Relaxed point defects in HgCdSeS (R3m)

Each is one defect in a periodic cell, named by the atoms that it adds and removes. Nearby atoms may have rearranged, and its site needn't be the most stable one. Unless it was free, the lattice is the bulk crystal's, which may come from another functional.

One S vacancy (Cd12Hg12S11Se12, charge +2), relaxed in r2SCAN+rVV10:
47
Lattice="-8.4789 2.4477 -6.9273 -2.1197 -8.5668 -6.9273 -10.5986 1.2238 6.9273" pbc="T T T"
Cd -10.562 -3.042 -10.31
Se -4.354 -7.292 -7.894
Se -10.606 -3.774 -7.851
Se -14.89 -3.628 -7.905
Se -6.308 -3.638 -7.908
Se -8.501 -0.123 -7.897
Hg -16.963 -4.984 -6.97
Hg -12.862 -4.859 -6.903
Hg -8.377 -4.829 -6.903
Hg -10.707 -1.294 -6.945
Hg -14.821 -1.21 -6.877
S -16.891 -4.851 -4.42
S -12.674 -4.938 -4.377
S -8.418 -4.855 -4.378
S -4.253 -4.902 -4.419
S -10.613 -1.3 -4.403
S -19.007 -1.189 -4.425
S -14.822 -1.211 -4.357
S -6.372 -1.23 -4.423
S -12.801 2.481 -4.404
Cd -12.753 -2.524 -3.669
Cd -4.277 -2.468 -3.689
Cd -14.928 1.236 -3.667
Cd -14.799 -6.094 -3.635
Cd -10.509 -6.065 -3.649
Cd -6.352 -6.112 -3.601
Cd -16.931 -2.43 -3.607
Cd -8.471 -2.435 -3.601
Cd -11.203 0.884 -3.411
Cd -5.792 0.939 -3.379
Se -10.547 -6.086 -0.981
Se -8.47 -2.511 -0.979
Se -4.254 -2.45 -1.03
Se -12.706 -2.342 -1.023
Se -14.741 1.188 -1.021
Se -10.527 1.267 -0.961
Se -6.454 1.277 -0.925
Hg -16.868 0.05 -0.054
Hg -14.754 -3.61 -0.048
Hg -10.684 -3.627 -0.049
Hg -8.516 -0.138 0.023
Hg -4.353 -0.049 -0.02
Hg -12.627 0.055 0.11
S -8.5 0.063 2.549
S -12.722 0.001 2.622
Cd -10.561 -1.204 3.288
Hg -10.637 1.203 6.177

One S vacancy (Cd12Hg12S11Se12, charge -2), relaxed in r2SCAN+rVV10:
47
Lattice="-8.4789 2.4477 -6.9273 -2.1197 -8.5668 -6.9273 -10.5986 1.2238 6.9273" pbc="T T T"
Hg -10.492 -6.103 -12.283
Cd -10.673 -3.727 -10.763
Se -10.606 -3.626 -8.068
Se -14.854 -3.691 -7.946
Se -6.372 -3.68 -7.933
Se -3.837 -7.536 -7.756
Se -8.433 0.439 -7.762
Hg -10.42 -1.13 -7.167
Hg -8.555 -4.925 -6.992
Hg -17.057 -4.835 -6.983
Hg -12.683 -4.792 -6.893
S -4.295 -4.88 -4.486
S -6.367 -1.291 -4.486
S -10.603 -1.222 -4.496
S -12.763 2.481 -4.516
S -16.876 -4.921 -4.37
S -12.702 -4.888 -4.351
S -8.541 -4.91 -4.41
S -19.086 -1.167 -4.36
S -14.846 -1.22 -4.416
Cd -6.374 1.172 -3.841
Cd -6.374 -6.094 -3.683
Cd -16.986 -2.46 -3.666
Cd -4.243 -2.461 -3.714
Cd -8.484 -2.437 -3.677
Cd -14.848 1.232 -3.651
Cd -12.715 -2.427 -3.639
Cd -10.906 1.095 -3.58
Cd -14.798 -6.139 -3.469
Cd -10.603 -6.121 -3.483
Se -6.334 1.214 -1.146
Se -8.529 -2.457 -1.013
Se -12.714 -2.429 -0.986
Se -4.23 -2.442 -1.044
Se -14.814 1.223 -0.995
Se -10.505 1.296 -1.006
Se -10.849 -6.28 -0.841
Hg -4.082 0.11 -0.263
Hg -14.882 -3.827 -0.168
Hg -17.099 0.04 -0.169
Hg -6.362 -3.66 -0.073
Hg -10.618 -3.814 -0.046
Hg -12.668 0.027 -0.02
Hg -8.388 -0.02 0.008
S -12.691 0.02 2.544
S -8.492 0.018 2.558
Cd -10.611 -1.197 3.451

One S vacancy (Cd12Hg12S11Se12, charge -1, atomic moments summing to 0.5 μB), relaxed in r2SCAN+rVV10:
47
Lattice="-8.4789 2.4477 -6.9273 -2.1197 -8.5668 -6.9273 -10.5986 1.2238 6.9273" pbc="T T T"
Hg -10.443 -6.038 -12.345
Cd -10.622 -3.65 -10.707
Se -10.601 -3.654 -8.032
Se -14.86 -3.69 -7.949
Se -6.369 -3.677 -7.923
Se -3.842 -7.548 -7.752
Se -8.457 0.449 -7.756
Hg -10.44 -1.131 -7.203
Hg -17.056 -4.856 -7.006
Hg -8.529 -4.918 -6.959
Hg -12.718 -4.809 -6.898
S -4.271 -4.896 -4.491
S -6.377 -1.252 -4.493
S -10.604 -1.25 -4.525
S -12.76 2.471 -4.531
S -16.878 -4.913 -4.38
S -12.701 -4.901 -4.358
S -8.517 -4.908 -4.392
S -19.061 -1.154 -4.376
S -14.842 -1.222 -4.406
Cd -6.33 1.189 -3.785
Cd -6.356 -6.114 -3.684
Cd -16.978 -2.458 -3.656
Cd -4.263 -2.461 -3.71
Cd -8.482 -2.432 -3.679
Cd -14.845 1.235 -3.651
Cd -12.713 -2.443 -3.645
Cd -10.958 1.033 -3.57
Cd -14.798 -6.139 -3.477
Cd -10.598 -6.119 -3.491
Se -6.353 1.222 -1.11
Se -8.52 -2.458 -1.019
Se -4.254 -2.452 -1.045
Se -12.722 -2.42 -0.99
Se -14.818 1.21 -0.995
Se -10.513 1.285 -1.011
Se -10.835 -6.262 -0.844
Hg -4.089 0.098 -0.283
Hg -14.879 -3.836 -0.19
Hg -17.12 0.048 -0.193
Hg -10.627 -3.788 -0.072
Hg -6.378 -3.673 -0.049
Hg -12.674 0.029 0.002
Hg -8.416 -0.038 0.014
S -12.703 0.012 2.561
S -8.488 0.023 2.559
Cd -10.603 -1.184 3.447

One Se vacancy (Cd12Hg12S12Se11, charge +2), relaxed in r2SCAN+rVV10:
47
Lattice="-8.4789 2.4477 -6.9273 -2.1197 -8.5668 -6.9273 -10.5986 1.2238 6.9273" pbc="T T T"
S -10.583 -6.11 -11.21
Cd -10.63 -3.646 -10.538
Se -4.189 -7.266 -7.916
Se -10.604 -3.66 -7.895
Se -6.344 -3.662 -7.936
Se -14.941 -3.542 -7.939
Se -8.383 0.018 -7.916
Hg -12.817 -4.824 -7.062
Hg -8.464 -4.89 -6.995
Hg -10.553 -1.213 -6.965
Hg -4.312 -4.86 -6.807
Hg -6.368 -1.303 -6.809
Hg -14.709 -1.148 -6.776
Hg -16.538 -5.157 -6.729
Hg -8.914 2.207 -6.687
S -12.759 -4.882 -4.439
S -8.488 -4.902 -4.408
S -10.581 -1.179 -4.402
S -12.673 2.443 -4.398
Cd -10.632 -6.148 -4.273
S -16.952 -4.894 -4.307
S -4.27 -4.896 -4.309
S -6.377 -1.253 -4.31
S -19.072 -1.22 -4.298
S -14.789 -1.199 -4.285
Cd -6.398 -6.16 -3.67
Cd -12.642 -2.454 -3.682
Cd -8.538 -2.46 -3.675
Cd -16.913 -2.424 -3.659
Cd -14.803 1.286 -3.68
Cd -14.811 -6.179 -3.627
Cd -4.24 -2.447 -3.616
Cd -6.35 1.182 -3.616
Cd -10.613 1.218 -3.527
Se -8.423 -2.618 -1.016
Se -12.772 -2.516 -1.024
Se -4.193 -2.42 -0.976
Se -14.926 1.217 -1.02
Se -6.361 1.21 -0.971
Se -10.603 1.218 -0.902
Hg -8.467 -0.14 -0.143
Hg -12.783 -0.034 -0.087
Hg -4.218 0.032 -0.031
Hg -10.625 -3.178 0.207
S -8.486 -0.053 2.481
S -12.748 -0.014 2.496
Cd -10.641 -1.167 3.301

One Se vacancy (Cd12Hg12S12Se11, charge -2), relaxed in r2SCAN+rVV10:
47
Lattice="-8.4789 2.4477 -6.9273 -2.1197 -8.5668 -6.9273 -10.5986 1.2238 6.9273" pbc="T T T"
S -10.517 -6.073 -11.319
Cd -10.538 -3.632 -10.523
Se -6.356 -3.665 -7.86
Se -3.991 -7.405 -7.828
Se -15.13 -3.763 -7.831
Se -10.666 -3.573 -7.837
Se -8.403 0.266 -7.823
Hg -17.767 -4.606 -7.272
Hg -8.543 -4.933 -7.037
Hg -12.889 -4.85 -6.976
Hg -10.481 -1.089 -6.913
S -16.936 -4.885 -4.444
S -8.467 -4.895 -4.379
S -4.24 -4.906 -4.364
S -19.057 -1.207 -4.419
S -14.84 -1.232 -4.375
S -6.373 -1.22 -4.361
S -12.737 -4.868 -4.343
S -10.582 -1.194 -4.339
S -12.681 2.44 -4.34
Cd -10.61 -6.139 -4.013
Cd -14.902 -6.112 -3.567
Cd -16.998 -2.478 -3.623
Cd -4.24 -2.446 -3.625
Cd -10.506 1.273 -3.606
Cd -6.287 1.257 -3.599
Cd -6.337 -6.127 -3.541
Cd -12.73 -2.396 -3.519
Cd -8.474 -2.435 -3.536
Cd -14.79 1.175 -3.515
Se -8.708 -2.673 -0.9
Se -12.545 -2.52 -0.893
Se -4.258 -2.461 -0.947
Se -6.316 1.114 -0.911
Se -10.565 1.239 -0.94
Se -14.813 1.425 -0.893
Hg -10.783 -4.493 -0.273
Hg -12.087 -6.96 -0.102
Hg -14.774 -3.654 -0.071
Hg -6.418 -3.711 -0.061
Hg -12.817 -0.051 -0.056
Hg -16.903 0.055 -0.072
Hg -8.525 -0.184 -0.047
Hg -4.075 0.028 0.015
S -12.711 0.008 2.586
S -8.457 -0.046 2.583
Cd -10.631 -1.271 3.366

One Se vacancy (Cd12Hg12S12Se11, charge -1, atomic moments summing to 0.6 μB), relaxed in r2SCAN+rVV10:
47
Lattice="-8.4789 2.4477 -6.9273 -2.1197 -8.5668 -6.9273 -10.5986 1.2238 6.9273" pbc="T T T"
S -10.527 -6.076 -11.325
Cd -10.581 -3.651 -10.499
Se -3.953 -7.419 -7.862
Se -8.399 0.296 -7.858
Se -15.144 -3.691 -7.836
Se -6.375 -3.68 -7.844
Se -10.697 -3.57 -7.824
Hg -8.585 -4.958 -7.056
Hg -17.674 -4.574 -7.062
Hg -12.938 -4.849 -6.999
Hg -10.459 -1.07 -6.91
S -16.964 -4.884 -4.392
S -12.757 -4.869 -4.372
S -8.486 -4.901 -4.399
S -4.256 -4.921 -4.379
S -19.072 -1.231 -4.387
S -6.39 -1.226 -4.378
S -14.828 -1.223 -4.339
S -10.582 -1.197 -4.345
S -12.687 2.447 -4.344
Cd -10.631 -6.145 -4.105
Cd -4.27 -2.466 -3.66
Cd -14.893 -6.134 -3.596
Cd -6.363 -6.123 -3.561
Cd -16.98 -2.459 -3.591
Cd -8.484 -2.452 -3.561
Cd -6.333 1.231 -3.575
Cd -10.514 1.273 -3.633
Cd -12.71 -2.413 -3.526
Cd -14.801 1.204 -3.523
Se -4.217 -2.432 -0.975
Se -10.568 1.237 -0.959
Se -8.647 -2.712 -0.909
Se -12.539 -2.545 -0.895
Se -6.324 1.086 -0.899
Se -14.835 1.428 -0.894
Hg -12.036 -6.938 -0.096
Hg -10.685 -4.446 -0.124
Hg -14.787 -3.678 -0.088
Hg -8.547 -0.223 -0.071
Hg -16.94 0.048 -0.088
Hg -12.784 -0.036 -0.06
Hg -6.324 -3.657 -0.009
Hg -4.041 0.047 0.02
S -8.472 -0.055 2.554
S -12.734 -0.008 2.553
Cd -10.64 -1.259 3.336

One Hg vacancy (Cd12Hg11S12Se12, charge -2), relaxed in r2SCAN+rVV10:
47
Lattice="-8.4789 2.4477 -6.9273 -2.1197 -8.5668 -6.9273 -10.5986 1.2238 6.9273" pbc="T T T"
S -10.574 -6.108 -11.446
Cd -10.595 -3.765 -10.587
Se -14.858 -3.715 -7.899
Se -6.323 -3.65 -7.857
Se -10.599 -3.59 -7.894
Se -3.83 -7.594 -7.802
Se -8.492 0.48 -7.806
Hg -4.264 -5.146 -7.07
Hg -10.424 -1.067 -7.059
Hg -6.596 -1.121 -7.062
Hg -8.505 -4.911 -6.968
Hg -17.122 -4.831 -6.997
Hg -12.698 -4.895 -6.886
S -16.935 -4.911 -4.366
S -8.479 -4.898 -4.364
S -4.223 -4.913 -4.43
S -19.08 -1.197 -4.365
S -14.845 -1.231 -4.374
S -10.595 -1.196 -4.424
S -6.367 -1.207 -4.427
S -12.691 2.435 -4.419
S -12.705 -4.903 -4.334
Cd -4.269 -2.468 -3.672
Cd -10.494 1.281 -3.676
Cd -6.434 1.269 -3.659
Cd -6.332 -6.134 -3.648
Cd -16.989 -2.465 -3.604
Cd -12.691 -2.431 -3.625
Cd -8.482 -2.421 -3.647
Cd -14.809 1.234 -3.627
Cd -14.856 -6.117 -3.468
Cd -10.572 -6.108 -3.455
Se -12.727 -2.457 -0.964
Se -8.532 -2.451 -0.971
Se -4.259 -2.455 -0.997
Se -14.856 1.216 -0.965
Se -10.589 1.229 -0.979
Se -6.29 1.181 -0.965
Se -10.898 -6.3 -0.853
Hg -10.629 -3.86 -0.063
Hg -4.016 0.077 -0.123
Hg -6.388 -3.686 -0.029
Hg -12.745 -0.012 0.023
Hg -8.469 0.01 0.036
S -12.716 0.004 2.577
S -8.477 0.011 2.59
Cd -10.61 -1.236 3.454

One Cd vacancy (Cd11Hg12S12Se12, charge -2), relaxed in r2SCAN+rVV10:
47
Lattice="-8.4789 2.4477 -6.9273 -2.1197 -8.5668 -6.9273 -10.5986 1.2238 6.9273" pbc="T T T"
S -10.607 -6.126 -11.342
Cd -10.595 -3.685 -10.543
Se -4.23 -7.386 -7.896
Se -14.799 -3.738 -7.913
Se -10.608 -3.735 -7.894
Se -6.396 -3.69 -7.915
Se -8.512 0.023 -7.901
Hg -17.116 -4.775 -6.98
Hg -10.614 -1.281 -6.936
Hg -12.741 -4.925 -6.7
Hg -8.506 -4.916 -6.728
S -16.962 -4.897 -4.402
S -4.211 -4.891 -4.406
S -19.081 -1.234 -4.41
S -14.826 -1.217 -4.403
S -10.599 -1.242 -4.369
S -6.34 -1.201 -4.404
S -12.733 2.456 -4.369
S -8.536 -4.93 -4.26
S -12.601 -4.972 -4.238
Cd -14.781 -6.065 -3.653
Cd -6.389 -6.065 -3.661
Cd -12.74 -2.535 -3.658
Cd -8.446 -2.501 -3.664
Cd -14.921 1.248 -3.654
Cd -16.948 -2.442 -3.647
Cd -4.228 -2.443 -3.64
Cd -10.623 1.209 -3.648
Cd -6.367 1.235 -3.614
Se -10.583 -6.12 -1.351
Se -4.259 -2.458 -0.976
Se -12.673 -2.428 -0.977
Se -8.521 -2.395 -0.988
Se -6.42 1.242 -0.966
Se -14.799 1.261 -0.975
Se -10.537 1.254 -0.991
Hg -12.531 -7.242 -0.061
Hg -10.593 -3.874 -0.064
Hg -14.825 -3.676 -0.077
Hg -6.447 -3.724 -0.068
Hg -16.951 0.019 -0.072
Hg -12.673 0.03 -0.003
Hg -4.295 0.016 -0.01
Hg -8.514 -0.026 0.224
S -12.699 0.009 2.566
S -8.486 0.131 2.685
Cd -10.524 -1.211 3.268

One interstitial S atom (Cd12Hg12S13Se12, charge -2), relaxed in r2SCAN+rVV10:
49
Lattice="-8.4789 2.4477 -6.9273 -2.1197 -8.5668 -6.9273 -10.5986 1.2238 6.9273" pbc="T T T"
S -10.656 -6.156 -11.181
Cd -10.223 -3.749 -10.493
Se -6.312 -3.643 -8.124
Se -14.786 -3.675 -7.96
Se -4.245 -7.292 -7.94
Se -8.439 -0.022 -7.939
Se -8.424 -7.113 -7.822
Se -10.369 -3.738 -7.819
Hg -16.985 -4.887 -7.084
Hg -12.614 -4.836 -7.016
Hg -10.608 -1.241 -6.999
Hg -4.329 -4.833 -6.808
Hg -6.356 -1.332 -6.81
Hg -8.684 2.337 -6.764
Hg -8.501 -4.912 -6.304
S -6.552 -3.783 -4.886
S -16.878 -4.686 -4.506
S -18.863 -1.258 -4.507
S -14.573 -1.068 -4.548
S -12.932 -4.902 -4.45
S -10.504 -1.251 -4.421
S -12.692 2.541 -4.423
S -3.776 -5.05 -4.329
S -6.263 -0.746 -4.33
S -9.087 -5.253 -3.848
Cd -4.406 -2.542 -3.832
Cd -16.637 -2.256 -3.751
Cd -15.009 -6.167 -3.666
Cd -6.419 -5.984 -3.691
Cd -8.397 -2.58 -3.688
Cd -12.616 -2.482 -3.68
Cd -14.818 1.335 -3.679
Cd -10.681 1.175 -3.618
Cd -6.231 1.584 -3.568
Cd -11.172 -6.455 -3.49
Se -4.17 -2.409 -1.128
Se -12.734 -2.449 -1.04
Se -8.456 -2.401 -1.032
Se -14.852 1.216 -1.039
Se -10.595 1.23 -0.975
Se -10.788 -6.227 -0.837
Hg -10.608 -3.696 -0.16
Hg -6.304 -3.64 -0.182
Hg -4.261 -0.002 -0.074
Hg -8.381 0.064 -0.094
Hg -12.74 -0.008 -0.037
S -8.596 -0.187 2.474
S -12.785 -0.035 2.517
Cd -10.733 -1.348 3.263

One interstitial S atom (Cd12Hg12S13Se12, charge -1, atomic moments summing to 0.7 μB), relaxed in r2SCAN+rVV10:
49
Lattice="-8.4789 2.4477 -6.9273 -2.1197 -8.5668 -6.9273 -10.5986 1.2238 6.9273" pbc="T T T"
S -10.617 -6.135 -11.247
Cd -10.323 -3.726 -10.508
Se -6.363 -3.674 -8.112
Se -4.22 -7.282 -7.925
Se -14.819 -3.646 -7.93
Se -8.412 -0.013 -7.924
Se -8.446 -7.171 -7.825
Se -10.436 -3.731 -7.831
Hg -16.99 -4.898 -7.024
Hg -12.68 -4.856 -7.039
Hg -10.571 -1.23 -7.007
Hg -4.324 -4.805 -6.891
Hg -6.324 -1.349 -6.883
Hg -8.564 2.399 -6.856
Hg -8.642 -4.984 -6.358
S -6.823 -3.94 -4.923
S -12.917 -4.877 -4.461
S -16.911 -4.722 -4.471
S -18.912 -1.263 -4.473
S -14.599 -1.084 -4.494
S -3.877 -4.958 -4.358
S -10.515 -1.229 -4.429
S -6.231 -0.88 -4.353
S -12.679 2.52 -4.425
Cd -4.309 -2.49 -3.769
S -9.015 -5.203 -3.738
Cd -12.608 -2.47 -3.665
Cd -16.677 -2.276 -3.739
Cd -14.803 1.332 -3.661
Cd -11.157 -6.443 -3.613
Cd -14.985 -6.135 -3.644
Cd -6.29 -6.063 -3.638
Cd -8.395 -2.416 -3.637
Cd -10.635 1.2 -3.65
Cd -6.26 1.488 -3.573
Se -4.162 -2.405 -1.088
Se -10.706 -6.176 -0.962
Se -12.715 -2.436 -1.026
Se -8.445 -2.444 -1.002
Se -14.834 1.228 -1.022
Se -10.587 1.229 -1.002
Hg -10.62 -3.689 -0.1
Hg -6.277 -3.626 -0.106
Hg -8.423 0.014 -0.112
Hg -4.232 0.021 -0.075
Hg -12.724 0.004 -0.025
S -8.565 -0.184 2.466
S -12.728 0 2.525
Cd -10.695 -1.336 3.284

One interstitial Se atom (Cd12Hg12S12Se13, charge -2), relaxed in r2SCAN+rVV10:
49
Lattice="-8.4789 2.4477 -6.9273 -2.1197 -8.5668 -6.9273 -10.5986 1.2238 6.9273" pbc="T T T"
S -10.616 -6.204 -11.209
Cd -10.243 -3.804 -10.474
Se -4.3 -7.429 -8.025
Se -8.54 -0.029 -7.958
Se -8.449 -7.019 -7.81
Se -14.863 -3.746 -7.652
Se -10.161 -3.873 -7.612
Hg -10.795 -1.338 -7.217
Hg -12.517 -4.754 -6.976
Hg -17.078 -4.992 -6.949
Hg -6.496 -1.461 -6.902
Hg -8.676 2.338 -6.813
Hg -8.187 -4.665 -6.187
Se -5.706 -4.545 -5.439
S -14.675 -1.081 -4.652
S -10.566 -1.247 -4.518
S -17.002 -4.876 -4.385
S -12.845 -4.931 -4.372
S -6.397 -1.183 -4.363
Cd -16.833 -2.284 -4.223
S -12.722 2.457 -4.239
Cd -4.304 -2.74 -3.81
Cd -12.694 -2.437 -3.804
Cd -14.952 -6.251 -3.748
S -8.636 -5.016 -3.619
Cd -8.515 -2.473 -3.604
Cd -10.647 1.11 -3.61
Cd -14.902 1.241 -3.639
Cd -10.831 -6.185 -3.519
Cd -6.339 1.203 -3.527
Cd -6.092 -6.149 -3.387
S -3.76 -5.04 -2.866
Se -17.223 -2.224 -1.67
Se -12.819 -2.378 -1.164
Se -4.225 -2.168 -1.05
Se -14.974 1.158 -0.995
Se -10.609 1.281 -0.964
Se -10.77 -6.227 -0.854
Hg -15.144 -3.614 -0.895
Se -8.512 -2.293 -0.944
Hg -10.695 -3.671 -0.368
Hg -6.285 -3.603 -0.366
Hg -12.767 0.057 -0.102
Hg -8.373 0.186 -0.025
Hg -4.382 0.153 0.166
S -10.61 -3.633 2.231
S -12.811 -0.12 2.45
S -8.558 -0.013 2.546
Cd -10.673 -1.298 3.248

One interstitial Hg atom (Cd12Hg13S12Se12, charge +2), relaxed in r2SCAN+rVV10:
49
Lattice="-8.4789 2.4477 -6.9273 -2.1197 -8.5668 -6.9273 -10.5986 1.2238 6.9273" pbc="T T T"
S -10.608 -6.12 -11.298
Cd -10.573 -3.67 -10.617
Se -10.588 -3.698 -7.974
Se -4.251 -7.211 -7.899
Se -14.799 -3.679 -7.94
Se -6.437 -3.717 -7.944
Se -8.365 -0.066 -7.886
Hg -16.94 -4.851 -6.932
Hg -12.705 -4.872 -6.912
Hg -8.555 -4.933 -6.867
Hg -21.057 -4.794 -6.864
Hg -15.118 -1.387 -6.793
Hg -10.622 -1.398 -6.824
S -16.963 -4.87 -4.402
S -12.695 -4.878 -4.386
S -8.474 -4.889 -4.361
S -4.235 -4.92 -4.366
S -19.057 -1.241 -4.404
S -6.381 -1.204 -4.369
S -14.816 -1.209 -4.325
S -10.599 -1.201 -4.336
S -12.702 2.445 -4.342
Cd -10.6 -6.119 -3.682
Cd -6.373 -6.119 -3.659
Cd -14.836 -6.034 -3.718
Cd -8.49 -2.454 -3.662
Cd -4.33 -2.497 -3.658
Cd -16.945 -2.44 -3.663
Cd -6.35 1.249 -3.692
Cd -12.707 -2.457 -3.639
Cd -14.839 1.243 -3.641
Cd -10.592 1.235 -3.613
Hg -2.124 -1.233 -1.704
Se -10.549 -6.09 -1.043
Se -12.686 -2.484 -0.986
Se -8.462 -2.407 -1.014
Se -14.851 1.273 -0.987
Se -10.547 1.259 -0.97
Se -6.388 1.255 -1.049
Se -4.357 -2.508 -0.931
Hg -12.7 0.009 -0.236
Hg -10.549 -3.674 -0.01
Hg -8.462 0.001 0.013
Hg -14.872 -3.411 0.073
Hg -16.74 -0.163 0.071
Hg -4.409 0.079 0.097
S -12.725 -0.009 2.501
S -8.452 0.013 2.54
Cd -10.512 -1.27 3.227

S in place of one Hg atom (Cd12Hg11S13Se12, charge +2), relaxed in r2SCAN+rVV10:
48
Lattice="-8.4789 2.4477 -6.9273 -2.1197 -8.5668 -6.9273 -10.5986 1.2238 6.9273" pbc="T T T"
S -10.557 -6.091 -11.17
Cd -10.61 -3.687 -10.537
Se -3.999 -7.491 -7.935
Se -6.449 -3.723 -7.894
Se -14.938 -3.65 -7.908
Se -10.555 -3.533 -7.882
Se -8.495 0.274 -7.945
Hg -12.729 -4.808 -7.039
Hg -8.623 -4.98 -6.87
Hg -4.275 -4.816 -6.9
Hg -6.328 -1.289 -6.907
Hg -14.814 -1.207 -6.904
Hg -16.894 -5.011 -6.803
Hg -10.738 -1.171 -6.769
S -12.717 -4.856 -4.446
S -4.251 -4.923 -4.374
S -14.809 -1.207 -4.368
S -6.393 -1.212 -4.379
S -16.94 -4.893 -4.295
S -8.521 -4.918 -4.333
S -19.068 -1.215 -4.301
S -10.571 -1.169 -4.293
S -12.657 2.446 -4.291
Cd -10.664 -6.158 -3.774
Cd -14.781 -6.14 -3.767
Cd -4.273 -2.461 -3.727
Cd -12.699 -2.441 -3.666
Cd -14.821 1.236 -3.665
Cd -6.387 -6.11 -3.639
Cd -8.485 -2.472 -3.641
Cd -16.916 -2.423 -3.632
Cd -6.381 1.229 -3.615
Cd -10.504 1.277 -3.541
Se -4.232 -2.437 -1.057
Se -10.79 -6.241 -1.014
Se -12.738 -2.479 -1.011
Se -8.516 -2.547 -0.983
Se -14.878 1.214 -1.01
Se -6.225 1.193 -0.959
Se -10.558 1.248 -0.9
Hg -8.414 -0.058 -0.108
Hg -12.714 0.001 -0.071
Hg -10.667 -3.59 0.116
Hg -4.272 -0.138 0.162
S -12.747 -0.014 2.502
S -8.445 -0.02 2.483
Cd -10.592 -1.169 3.148
S -10.564 1.24 6.632

S in place of one Hg atom (Cd12Hg11S13Se12, charge +1, atomic moments summing to 0.7 μB), loosely relaxed in r2SCAN+rVV10:
48
Lattice="-8.4789 2.4477 -6.9273 -2.1197 -8.5668 -6.9273 -10.5986 1.2238 6.9273" pbc="T T T"
S -10.572 -6.103 -11.267
Cd -10.598 -3.733 -10.546
Se -4.151 -7.481 -7.942
Se -14.886 -3.663 -7.9
Se -6.403 -3.696 -7.896
Se -10.573 -3.535 -7.884
Se -8.56 0.141 -7.944
Hg -12.707 -4.842 -6.993
Hg -8.591 -4.962 -6.943
Hg -4.271 -4.893 -6.905
Hg -14.829 -1.214 -6.918
Hg -6.381 -1.248 -6.909
Hg -16.929 -4.956 -6.838
Hg -10.725 -1.171 -6.743
S -12.71 -4.882 -4.406
S -8.478 -4.894 -4.39
S -4.231 -4.921 -4.367
S -14.814 -1.209 -4.371
S -6.379 -1.204 -4.37
S -16.954 -4.891 -4.317
S -19.072 -1.224 -4.318
S -10.585 -1.181 -4.261
S -12.674 2.439 -4.259
Cd -14.814 -6.13 -3.724
Cd -10.602 -6.12 -3.713
Cd -4.261 -2.458 -3.707
Cd -6.372 -6.101 -3.632
Cd -12.716 -2.458 -3.639
Cd -8.47 -2.467 -3.632
Cd -16.925 -2.429 -3.631
Cd -14.846 1.232 -3.639
Cd -6.412 1.255 -3.622
Cd -10.484 1.288 -3.542
Se -10.596 -6.125 -1.023
Se -12.738 -2.487 -0.987
Se -8.502 -2.495 -0.973
Se -4.238 -2.439 -1.034
Se -14.883 1.222 -0.987
Se -6.233 1.176 -0.959
Se -10.586 1.231 -0.897
Hg -8.429 -0.02 -0.061
Hg -12.748 -0.018 -0.048
Hg -10.64 -3.635 0.088
Hg -4.255 -0.122 0.187
S -12.737 -0.009 2.519
S -8.464 0.001 2.524
Cd -10.599 -1.198 3.2
S -10.571 1.238 6.339

S in place of one Cd atom (Cd11Hg12S13Se12, charge +2), relaxed in r2SCAN+rVV10:
48
Lattice="-8.4789 2.4477 -6.9273 -2.1197 -8.5668 -6.9273 -10.5986 1.2238 6.9273" pbc="T T T"
S -10.589 -6.099 -11.372
Cd -10.56 -3.673 -10.624
Se -4.261 -7.318 -7.967
Se -10.655 -3.678 -7.971
Se -14.884 -3.553 -7.969
Se -8.395 -7.2 -7.927
Se -6.462 -3.7 -7.936
Se -8.433 -0.13 -7.841
Hg -16.753 -5.026 -6.932
Hg -4.44 -4.938 -6.86
Hg -12.816 -4.823 -6.918
Hg -8.638 -4.806 -6.752
Hg -10.625 -1.312 -6.848
Hg -6.277 -1.338 -6.848
Hg -14.717 -1.19 -6.808
S -4.176 -4.854 -4.366
S -16.975 -4.833 -4.437
S -12.784 -4.849 -4.433
S -19.027 -1.233 -4.444
S -12.704 2.534 -4.429
S -8.447 -4.837 -4.306
S -10.563 -1.176 -4.332
S -6.331 -1.161 -4.331
S -14.796 -1.146 -4.311
Cd -14.853 -6.063 -3.699
Cd -6.331 -6.035 -3.714
Cd -12.666 -2.455 -3.669
Cd -8.443 -2.422 -3.653
Cd -10.62 1.288 -3.667
Cd -6.349 1.29 -3.662
Cd -16.899 -2.417 -3.645
Cd -4.237 -2.418 -3.648
Cd -14.663 1.256 -3.513
S -10.641 -6.586 -3.338
Se -10.588 -6.36 -1.167
Se -12.823 -2.592 -1.026
Se -8.377 -2.478 -0.964
Se -4.171 -2.466 -1
Se -10.714 1.292 -1.002
Se -14.761 1.128 -0.909
Hg -8.473 0.097 -0.653
Hg -10.608 -3.388 -0.029
Hg -12.645 -0.221 0.048
Hg -0.237 -0.16 -0.034
Hg -4.271 -0.05 -0.048
S -12.701 0.027 2.562
S -8.51 0.09 2.874
Cd -10.767 -1.325 3.418
